Relaxed structures from a DFT study of an As dangling bond (backed by one As, one Ga and one In) near the interface of Al2O3 on As-terminated In0.5Ga0.5As(001)

They can include metastable forms and reference structures, such as a clean host or a free molecule. Learned potentials proposed many of the starting structures, and made any amorphous part.

A reaction's end (Al58As56Ga24H5In24O81, net moment 1 μB), relaxed in r2SCAN:
248
Lattice="11.849 0 0 0 11.7451 0 -0.5169 -0.4714 31.2563" pbc="T T T"
As 0.921 0.704 0.228
As 4.106 4.678 0.2
As 7.961 2.036 0.271
As 8.102 7.69 0.257
As 10.615 4.778 0.398
H 5.224 5.686 0.414
As 0.642 6.455 0.516
As 3.463 9.323 0.64
As 9.592 9.654 0.644
In 11.78 2.714 1.571
In 5.786 8.679 1.557
Ga 2.639 11.433 1.612
In 5.706 2.892 1.657
Ga 8.533 11.708 1.738
Ga 2.603 5.68 1.903
Ga 8.978 5.884 1.854
In 11.674 8.571 1.891
As 4.095 1.267 3.012
As 10.077 1.341 3.12
As 7.363 4.364 3.104
As 4.173 7.151 3.178
As 7.252 10.133 3.204
As 1.403 4.073 3.297
As 1.383 10.092 3.304
As 10.113 7.235 3.509
Ga 8.676 2.788 4.565
In 5.647 11.62 4.63
Ga 2.836 2.682 4.672
In 5.702 5.674 4.682
Ga 2.8 8.599 4.667
In 11.581 11.58 4.67
In 11.7 5.598 4.772
Ga 8.634 8.705 4.763
As 1.414 1.252 6.128
As 7.309 1.321 6.071
As 4.117 10.11 6.135
As 4.155 4.164 6.159
As 10.005 4.178 6.151
As 1.442 7.142 6.154
As 7.27 7.181 6.159
As 10.025 10.137 6.195
In 5.753 2.73 7.635
In 11.662 2.735 7.585
Ga 2.779 5.661 7.588
Ga 8.661 5.7 7.583
In 11.654 8.614 7.598
In 5.702 8.66 7.633
Ga 2.757 11.545 7.614
Ga 8.657 11.618 7.586
As 4.132 1.264 9.09
As 10.048 1.289 9.061
As 1.393 4.229 9.055
As 7.312 4.25 9.092
As 4.114 7.135 9.062
As 10.03 7.15 9.056
As 1.396 10.083 9.085
As 7.321 10.143 9.069
Ga 2.769 2.771 10.506
Ga 8.705 2.775 10.503
In 11.61 5.666 10.518
Ga 2.747 8.577 10.523
Ga 8.684 8.654 10.508
In 11.647 11.569 10.53
In 5.679 5.689 10.567
In 5.753 11.582 10.58
As 1.375 1.351 11.97
As 7.361 1.362 12.016
As 10.058 4.175 12.026
As 1.346 7.122 11.998
As 7.288 7.196 11.981
As 4.162 10.022 11.958
As 10.065 10.096 12.001
As 4.1 4.196 12.052
Ga 2.795 -0.176 13.27
Ga 8.791 -0.078 13.426
Ga 8.619 5.663 13.365
In 5.789 2.81 13.535
Ga 2.655 5.63 13.471
In -0.205 8.621 13.475
In 5.721 8.611 13.55
In -0.183 2.76 13.57
As 4.141 1.213 14.782
As 9.952 7.081 14.85
As 1.427 10.222 14.781
As 7.379 10.26 14.846
As 3.987 7.093 14.912
As 7.3 4.391 15.035
As 10.09 1.319 15.103
As 1.37 4.206 15.14
Ga 8.56 8.61 16.203
Ga 2.891 8.874 16.235
In 5.644 -0.205 16.38
Ga 2.811 2.512 16.403
In 0.047 -0.038 16.492
Ga 8.73 2.949 16.466
In 5.495 5.682 16.526
In 11.485 5.715 16.489
As 0.796 7.915 17.455
As 10.71 9.466 17.462
As 6.527 7.924 17.551
H 8.438 0.342 17.756
As 2.189 0.562 17.816
As 7.326 1.377 17.771
As 4.568 3.514 17.759
As 4.659 9.597 17.865
As 9.988 4.531 18.319
H 0.929 7.788 18.959
H 10.601 9.488 18.962
Al 3.023 3.971 19.448
O 9.667 -0.28 19.765
O 1.423 4.687 19.769
Al -0.155 3.776 19.894
O 6.918 5.933 19.872
Al 6.936 7.864 19.943
O 0.004 1.981 19.961
Al 8.678 5.747 20.019
Al 1.578 1.08 20.088
Al 7.463 1.771 20.201
O 6.958 9.641 20.191
O 4.546 0.37 20.323
O 8.808 7.538 20.412
Al 10.419 1.056 20.511
O 9.14 2.331 20.542
Al 8.351 10.693 20.542
O 2.756 2.503 20.613
O 3.84 5.18 20.57
O 6.096 2.814 20.724
Al 5.653 10.848 20.655
Al 4.496 1.98 20.781
Al 5.492 5.768 20.897
O 7.154 0.191 20.971
Al 2.146 5.854 21.058
O 5.463 7.539 21.102
O 1.14 -0.101 21.284
O 2.641 7.538 21.407
O 11.167 3.859 21.627
O 8.762 4.977 21.643
O 0.395 6.402 21.613
Al 9.849 8.265 21.712
O -0.298 8.913 21.838
O 9.132 9.891 21.912
Al 9.343 3.33 22.041
Al 4.147 8.339 22.024
O 4.752 10.055 22.03
O 10.513 0.76 22.297
O 6.245 5.144 22.425
Al 1.09 7.872 22.391
Al 0.662 10.425 22.384
O 4.404 2.678 22.508
Al 6.177 3.343 22.48
O 2.002 4.79 22.525
O 7.797 2.571 22.664
Al 0.195 5.007 22.653
Al 2.729 3.239 22.82
Al 7.926 5.906 22.959
O 9.292 7.175 23.018
O 1.949 9.416 23.031
Al 9.744 10.878 23.243
O 1.252 2.445 23.333
Al 11.42 1.872 23.356
Al 4.803 10.991 23.599
O 5.897 0.762 23.75
O 10.1 3.014 23.706
O 4.106 7.726 23.724
O 11.418 10.731 23.832
O 8.479 0.044 24.032
Al 7.475 1.501 24.039
O 3.542 0.525 24.136
O 1.232 7.324 24.092
O 7.093 7.083 24.235
O 6.113 3.158 24.326
O -0.401 5.185 24.336
O 8.308 4.863 24.42
O 6.147 10.029 24.387
Al 4.646 1.944 24.467
O 9.066 9.454 24.55
O 3.238 3.306 24.647
Al 2.588 8.582 24.574
Al 8.808 7.734 24.652
Al 5.397 7.189 24.794
Al 9.961 4.309 24.936
O 3.777 9.975 24.858
O -0.022 1.392 25.022
Al 7.727 10.466 24.985
Al 6.678 4.618 25.143
Al 1.524 2.381 25.243
O 5.122 5.485 25.284
Al 0.814 6.116 25.329
Al -0.127 -0.292 25.418
Al 3.029 -0.297 25.691
O 7.892 1.665 25.836
Al 3.607 4.626 25.838
O 2.469 5.899 25.941
O 1.366 10.732 25.936
O 9.576 6.965 25.973
Al 5.332 9.851 26.008
O 2.466 1.298 26.305
O 4.949 1.965 26.284
O 0.976 3.672 26.264
O 5.333 8.093 26.322
O 2.247 8.433 26.33
O 10.319 0.038 26.496
O 9.86 3.455 26.477
Al 9.526 1.667 26.627
O 7.12 10.251 26.615
Al 6.557 2.315 26.814
O 6.813 4.078 26.783
O 0.296 6.724 26.911
O 4.424 11.11 26.892
Al 10.58 7.553 27.268
O 11.15 9.251 27.273
Al 1.146 9.55 27.352
O 3.515 3.854 27.469
Al 2.144 6.974 27.493
Al 3.503 2.033 27.566
Al 1.107 3.654 28
Al 10.634 10.821 28.009
Al 5.21 7.613 28.056
O 3.84 6.519 28.247
Al 9.697 3.697 28.346
Al 7.704 10.003 28.279
O 9.383 1.92 28.396
Al 6.759 4.844 28.373
O 6.597 6.58 28.42
O 8.432 8.449 28.365
O 0.48 11.128 28.371
O 6.902 2.016 28.476
O 1.86 2.128 28.637
O 11.361 4.096 28.706
O 1.682 5.304 28.701
O 1.776 8.44 28.67
O 9.057 11.104 28.738
Al 4.759 11.211 28.664
O 8.469 4.91 28.771
O 4.707 9.151 28.788
O 4.463 1.331 28.919
O 10.351 6.748 28.853
Al 3.623 4.89 28.996
O 6.553 11.154 29.028
Al 8.447 6.847 29.11
Al 8.004 0.79 29.245
O 5.424 4.099 29.235
O 2.982 11.03 29.195
Al 1.558 0.451 29.368
Al -0.08 5.725 29.372
Al 3.064 9.266 29.598
Al 5.663 2.357 29.749
H 9.526 9.379 30.478

A reaction's end (Al58As56Ga24H5In24O81, net moment 1 μB), relaxed in HSE06:
248
Lattice="11.849 0 0 0 11.7451 0 -0.5169 -0.4714 31.2563" pbc="T T T"
As 0.932 0.745 0.226
As 7.95 2.078 0.231
As 4.16 4.724 0.204
As 8.122 7.752 0.269
As 10.667 4.851 0.397
H 5.262 5.756 0.387
As 0.676 6.515 0.489
As 3.468 9.354 0.646
As 9.601 9.7 0.645
In 11.817 2.772 1.559
In 5.798 8.737 1.556
Ga 2.664 11.487 1.6
Ga 8.529 0.015 1.745
In 5.725 2.954 1.678
Ga 2.635 5.734 1.892
Ga 9.016 5.947 1.858
In 11.701 8.624 1.877
As 4.12 1.322 3.013
As 10.096 1.404 3.101
As 7.392 4.426 3.104
As 4.199 7.208 3.176
As 7.255 10.191 3.206
As 1.422 4.138 3.291
As 1.4 10.15 3.294
As 10.151 7.301 3.507
In 5.666 -0.061 4.642
Ga 8.701 2.849 4.573
Ga 2.855 2.745 4.673
In 5.728 5.736 4.685
Ga 2.816 8.659 4.67
In 11.6 11.64 4.66
In 11.731 5.666 4.775
Ga 8.661 8.77 4.763
As 1.424 1.317 6.125
As 7.327 1.386 6.078
As 4.136 10.174 6.141
As 4.181 4.228 6.158
As 10.035 4.252 6.155
As 1.457 7.211 6.166
As 7.289 7.248 6.159
As 10.052 10.206 6.194
Ga 8.681 -0.062 7.597
In 5.773 2.8 7.644
In 11.684 2.803 7.597
Ga 2.804 5.728 7.598
Ga 8.682 5.776 7.6
In 5.723 8.725 7.643
In 11.674 8.688 7.614
Ga 2.769 11.612 7.624
As 4.153 1.334 9.097
As 10.072 1.359 9.067
As 1.41 4.301 9.064
As 7.329 4.32 9.097
As 4.139 7.204 9.07
As 10.051 7.235 9.08
As 1.407 10.158 9.102
As 7.338 10.209 9.077
Ga 2.785 2.841 10.525
Ga 8.728 2.847 10.517
In 11.635 5.745 10.54
Ga 2.766 8.646 10.541
In 5.769 -0.1 10.592
In 11.663 -0.095 10.555
In 5.708 5.767 10.58
Ga 8.694 8.737 10.551
As 1.383 1.437 11.992
As 7.371 1.434 12.021
As 10.08 4.252 12.036
As 1.359 7.203 12.016
As 7.3 7.264 12.011
As 4.189 10.089 11.969
As 10.084 10.193 12.036
As 4.132 4.271 12.057
Ga 2.804 -0.112 13.278
Ga 8.651 5.739 13.399
Ga 8.777 0.007 13.475
Ga 2.68 5.701 13.489
In -0.195 8.697 13.519
In -0.162 2.863 13.602
In 5.799 2.871 13.555
In 5.727 8.674 13.586
As 4.144 1.283 14.787
As 1.453 10.288 14.779
As 9.988 7.147 14.878
As 3.997 7.164 14.937
As 7.382 10.32 14.877
As 10.122 1.41 15.131
As 7.315 4.448 15.056
As 1.372 4.318 15.162
Ga 8.618 8.695 16.238
Ga 2.749 8.84 16.308
In 5.611 -0.165 16.385
Ga 2.793 2.594 16.39
In 0.027 -0.055 16.513
Ga 8.72 3.002 16.5
In 5.491 5.733 16.549
In -0.226 5.963 16.571
As 6.529 7.976 17.529
As 10.796 9.464 17.492
H 8.446 0.361 17.739
As 2.186 0.629 17.79
As 7.332 1.395 17.754
As 4.569 3.542 17.758
As 0.877 8.02 17.789
As 4.655 9.631 17.849
As 9.996 4.563 18.231
Al 2.991 3.943 19.447
H 10.769 7.483 19.632
O 9.642 11.417 19.743
O 1.39 4.645 19.769
O 6.819 5.868 19.801
Al -0.186 3.728 19.86
Al 6.867 7.837 19.932
O -0.02 1.938 19.954
Al 8.569 5.694 19.969
Al 1.563 1.047 20.089
H 11.187 7.103 20.128
Al 7.451 1.74 20.184
O 6.919 9.61 20.187
O 4.504 0.349 20.32
Al 10.398 1.001 20.493
O 9.133 2.293 20.514
O 8.643 7.472 20.455
Al 8.32 10.652 20.514
O 3.803 5.149 20.569
Al 5.606 10.81 20.601
O 2.742 2.488 20.671
O 6.086 2.784 20.712
Al 4.493 1.954 20.778
O 7.121 0.158 20.92
Al 5.449 5.732 20.885
Al 2.124 5.829 21.058
O 5.426 7.499 21.098
O 1.122 -0.138 21.279
O 2.626 7.504 21.435
O 11.137 3.852 21.586
O 8.72 4.929 21.587
O 0.405 6.359 21.654
Al 9.823 8.212 21.659
O -0.323 8.872 21.889
O 9.118 9.845 21.875
Al 9.336 3.298 22.002
Al 4.124 8.315 22.024
O 4.727 10.03 22.013
O 10.496 0.714 22.275
O 6.235 5.114 22.405
Al 1.078 7.838 22.419
Al 0.642 10.384 22.375
O 4.417 2.637 22.508
Al 6.182 3.314 22.465
O 1.998 4.738 22.511
O 7.794 2.529 22.639
Al 0.201 4.937 22.647
Al 2.714 3.173 22.738
Al 7.924 5.874 22.913
O 9.283 7.13 22.989
O 1.929 9.388 23.042
Al 9.731 10.812 23.223
Al 11.411 1.814 23.333
O 1.233 2.412 23.302
Al 4.794 10.962 23.58
O 10.105 2.978 23.663
O 4.101 7.713 23.728
O 5.895 0.729 23.754
O 11.406 10.722 23.828
O 8.47 -0.004 24.011
Al 7.478 1.459 24.012
O 3.541 0.499 24.118
O 1.235 7.292 24.116
O 7.088 7.021 24.239
O 6.122 3.138 24.312
O -0.395 5.141 24.329
Al 4.64 1.925 24.436
O 8.321 4.833 24.377
O 6.127 9.986 24.37
O 9.043 9.41 24.514
O 3.221 3.276 24.613
Al 8.809 7.687 24.622
Al 2.58 8.557 24.574
Al 5.39 7.166 24.788
Al 9.962 4.264 24.892
O 3.766 9.956 24.854
O -0.021 1.382 25.01
Al 7.708 10.423 24.953
Al 6.679 4.624 25.095
Al 1.532 2.373 25.206
O 5.106 5.46 25.26
Al 0.82 6.066 25.334
Al -0.124 -0.3 25.406
Al 3.026 -0.311 25.673
O 7.903 1.649 25.801
Al 3.595 4.593 25.805
O 2.479 5.884 25.949
O 1.36 10.724 25.942
O 9.583 6.963 25.96
Al 5.318 9.828 25.992
O 0.996 3.667 26.238
O 2.464 1.286 26.28
O 4.943 1.962 26.257
O 5.331 8.071 26.319
O 2.24 8.424 26.33
O 9.864 3.433 26.443
O 10.33 0.029 26.489
Al 9.525 1.649 26.605
O 7.111 10.231 26.59
Al 6.56 2.325 26.747
O 6.824 4.088 26.743
O 0.305 6.689 26.92
O 4.422 11.095 26.875
Al 10.594 7.534 27.247
O 11.152 9.233 27.271
O 3.514 3.838 27.449
Al 1.144 9.538 27.35
Al 3.504 2.019 27.533
Al 2.154 6.968 27.48
Al 1.116 3.64 27.975
Al 10.633 10.807 27.992
Al 5.211 7.6 28.053
Al 9.697 3.693 28.298
Al 6.762 4.831 28.343
O 3.839 6.51 28.254
Al 7.694 10.002 28.254
O 9.38 1.919 28.37
O 6.903 2.004 28.41
O 6.593 6.565 28.433
O 8.405 8.45 28.379
O 0.472 11.106 28.382
O 1.86 2.112 28.613
Al 4.757 11.203 28.638
O 11.359 4.087 28.671
O 1.691 5.267 28.706
O 1.784 8.43 28.666
O 9.052 11.101 28.71
O 8.468 4.896 28.755
O 10.341 6.74 28.833
O 4.711 9.141 28.782
O 4.46 1.321 28.894
Al 3.621 4.872 28.972
O 6.552 11.157 29.005
Al 8.443 6.847 29.1
Al 7.999 0.791 29.197
O 5.432 4.077 29.207
O 2.985 11.023 29.182
Al 1.56 0.443 29.348
Al -0.084 5.714 29.34
Al 3.069 9.262 29.587
Al 5.679 2.337 29.684
H 9.494 9.44 30.471

A reaction's end (Al58As56Ga24H5In24O81, net moment 1 μB), relaxed in HSE06:
248
Lattice="11.849 0 0 0 11.7451 0 -0.5169 -0.4714 31.2563" pbc="T T T"
As 0.912 0.702 0.22
As 4.129 4.677 0.202
As 7.955 2.054 0.27
As 8.101 7.711 0.27
As 10.623 4.773 0.388
H 5.232 5.7 0.425
As 0.63 6.445 0.502
As 3.442 9.3 0.642
As 9.582 9.654 0.653
In 11.782 2.71 1.564
In 5.77 8.685 1.554
Ga 2.632 11.427 1.601
In 5.693 2.89 1.677
Ga 8.51 11.706 1.746
Ga 8.98 5.881 1.845
Ga 2.598 5.671 1.891
In 11.668 8.557 1.883
As 4.088 1.257 3.007
As 10.073 1.335 3.102
As 7.356 4.364 3.097
As 4.168 7.144 3.163
As 7.232 10.13 3.2
As 1.391 4.072 3.287
As 1.369 10.085 3.288
As 10.112 7.228 3.502
Ga 8.666 2.777 4.555
In 5.635 11.613 4.632
Ga 2.821 2.675 4.666
In 5.689 5.669 4.674
Ga 2.786 8.589 4.654
In 11.568 11.566 4.658
In 11.692 5.592 4.767
Ga 8.624 8.696 4.755
As 1.393 1.242 6.114
As 7.297 1.314 6.062
As 4.149 4.155 6.147
As 10 4.164 6.134
As 1.429 7.136 6.144
As 7.254 7.172 6.147
As 4.105 10.098 6.122
As 10.019 10.128 6.184
In 5.74 2.72 7.627
In 11.645 2.721 7.58
Ga 2.766 5.651 7.581
Ga 8.646 5.68 7.569
In 5.686 8.647 7.625
In 11.642 8.602 7.59
Ga 2.74 11.532 7.603
Ga 8.646 11.606 7.579
As 1.37 4.218 9.04
As 10.025 7.125 9.033
As 4.123 1.25 9.073
As 10.039 1.274 9.054
As 7.294 4.237 9.082
As 4.105 7.122 9.053
As 1.379 10.071 9.073
As 7.303 10.129 9.052
Ga 2.75 2.757 10.489
Ga 8.688 2.76 10.5
In 11.595 5.651 10.518
Ga 2.734 8.566 10.518
Ga 8.667 8.624 10.481
In 11.634 11.552 10.526
In 5.662 5.675 10.563
In 5.741 11.569 10.569
As 4.156 10.012 11.947
As 1.36 1.338 11.957
As 7.343 1.341 12.006
As 4.083 4.176 12.034
As 10.043 4.163 12.019
As 1.331 7.108 11.99
As 7.266 7.187 11.965
As 10.058 10.049 11.964
Ga 2.789 -0.184 13.263
Ga 8.789 -0.126 13.393
Ga 8.588 5.65 13.356
In 5.768 2.793 13.526
Ga 2.64 5.61 13.468
In -0.221 8.599 13.474
In 5.706 8.6 13.545
In -0.205 2.733 13.56
As 4.129 1.203 14.788
As 9.933 7.061 14.843
As 1.421 10.202 14.765
As 7.352 10.248 14.836
As 3.982 7.08 14.905
As 7.268 4.374 15.012
As 10.079 1.259 15.053
As 1.336 4.193 15.128
Ga 8.542 8.599 16.188
Ga 2.883 8.862 16.226
In 5.645 -0.198 16.393
Ga 2.784 2.51 16.401
Ga 8.787 2.964 16.428
In 0.045 -0.051 16.459
In 5.489 5.67 16.515
In 11.452 5.694 16.494
As 0.774 7.906 17.42
As 10.706 9.459 17.417
As 6.511 7.915 17.553
H 8.451 0.341 17.74
As 7.346 1.385 17.744
As 2.176 0.55 17.811
As 4.557 3.504 17.756
As 4.656 9.586 17.85
As 9.999 4.553 18.37
H 0.906 7.787 18.923
H 10.59 9.513 18.914
Al 3.037 3.976 19.467
O 9.672 -0.263 19.774
O 1.444 4.691 19.799
Al -0.144 3.796 19.925
O 6.943 5.953 19.901
O 0.01 1.995 19.975
Al 6.942 7.875 19.953
Al 1.573 1.079 20.093
Al 8.71 5.779 20.053
Al 7.471 1.777 20.174
O 6.961 9.655 20.193
O 4.548 0.369 20.328
O 8.808 7.571 20.438
Al 10.421 1.075 20.518
Al 8.354 10.709 20.541
O 9.14 2.344 20.553
O 2.768 2.504 20.642
O 3.861 5.185 20.586
O 6.107 2.814 20.728
Al 5.661 10.859 20.663
Al 4.512 1.978 20.782
Al 5.511 5.778 20.912
O 7.156 0.204 20.962
Al 2.166 5.854 21.083
O 5.47 7.547 21.117
O 1.128 -0.105 21.285
O 2.651 7.542 21.425
O 0.418 6.394 21.639
O 11.19 3.844 21.667
O 8.781 4.988 21.67
Al 9.839 8.29 21.738
O -0.299 8.907 21.858
O 9.139 9.921 21.919
Al 4.155 8.347 22.035
O 4.76 10.064 22.041
Al 9.347 3.335 22.055
O 10.513 0.782 22.306
O 6.259 5.144 22.439
Al 1.096 7.871 22.405
Al 0.656 10.423 22.387
O 4.426 2.67 22.516
Al 6.191 3.342 22.484
O 2.026 4.788 22.544
O 7.806 2.579 22.681
Al 0.221 5.001 22.678
Al 2.745 3.226 22.798
Al 7.936 5.907 22.975
O 9.276 7.193 23.033
O 1.943 9.419 23.04
Al 9.749 10.915 23.242
Al 11.433 1.897 23.349
O 1.27 2.448 23.334
Al 4.81 10.997 23.61
O 10.103 3.019 23.723
O 4.112 7.74 23.736
O 5.908 0.765 23.773
O 11.418 10.748 23.835
O 8.481 0.054 24.049
O 3.556 0.528 24.145
Al 7.481 1.513 24.053
O 1.242 7.326 24.106
O 6.125 3.163 24.338
O 7.091 7.068 24.269
O 8.32 4.873 24.438
O -0.386 5.187 24.358
O 6.144 10.029 24.398
Al 4.656 1.949 24.471
O 3.249 3.305 24.645
Al 2.59 8.59 24.577
O 9.057 9.461 24.556
Al 8.803 7.743 24.667
Al 5.393 7.192 24.809
Al 9.969 4.311 24.944
O 3.778 9.981 24.866
O -0.003 1.409 25.013
Al 7.723 10.472 24.984
Al 6.678 4.639 25.137
Al 1.546 2.388 25.235
O 5.112 5.488 25.287
Al 0.824 6.126 25.347
Al -0.114 -0.269 25.415
Al 3.037 -0.29 25.694
O 7.904 1.681 25.845
Al 3.6 4.623 25.838
O 1.369 10.744 25.942
O 2.477 5.909 25.96
O 9.588 6.992 25.984
Al 5.333 9.854 26.015
O 2.477 1.303 26.308
O 4.955 1.974 26.289
O 1.01 3.675 26.267
O 5.331 8.098 26.336
O 2.241 8.442 26.33
O 10.346 0.069 26.507
O 9.871 3.466 26.489
Al 9.532 1.684 26.638
O 7.12 10.256 26.617
Al 6.563 2.34 26.801
O 6.812 4.102 26.781
O 0.307 6.727 26.937
O 4.426 11.111 26.899
Al 10.591 7.567 27.275
O 11.157 9.263 27.286
Al 1.149 9.56 27.353
O 3.525 3.859 27.474
Al 2.16 6.992 27.496
Al 3.513 2.038 27.563
Al 1.126 3.656 28
Al 10.649 10.839 28.009
Al 5.215 7.622 28.069
O 3.845 6.529 28.266
Al 7.71 10.019 28.276
O 9.389 1.937 28.406
Al 9.706 3.711 28.354
Al 6.765 4.854 28.374
O 6.598 6.588 28.439
O 8.423 8.464 28.388
O 0.494 11.13 28.379
O 6.913 2.029 28.462
O 1.874 2.13 28.642
O -0.474 4.105 28.697
O 1.698 5.298 28.715
O 1.792 8.455 28.667
O 9.066 11.118 28.731
Al 4.768 11.22 28.664
O 8.471 4.923 28.776
O 4.719 9.16 28.803
O 4.472 1.338 28.919
O 10.352 6.759 28.854
Al 3.628 4.893 28.995
O 6.564 11.17 29.028
Al 8.449 6.86 29.115
Al 8.009 0.803 29.234
O 5.437 4.104 29.242
O 3.002 11.041 29.216
Al -0.068 5.737 29.346
Al 1.572 0.456 29.37
Al 3.075 9.277 29.602
Al 5.677 2.36 29.729
H 9.485 9.396 30.481
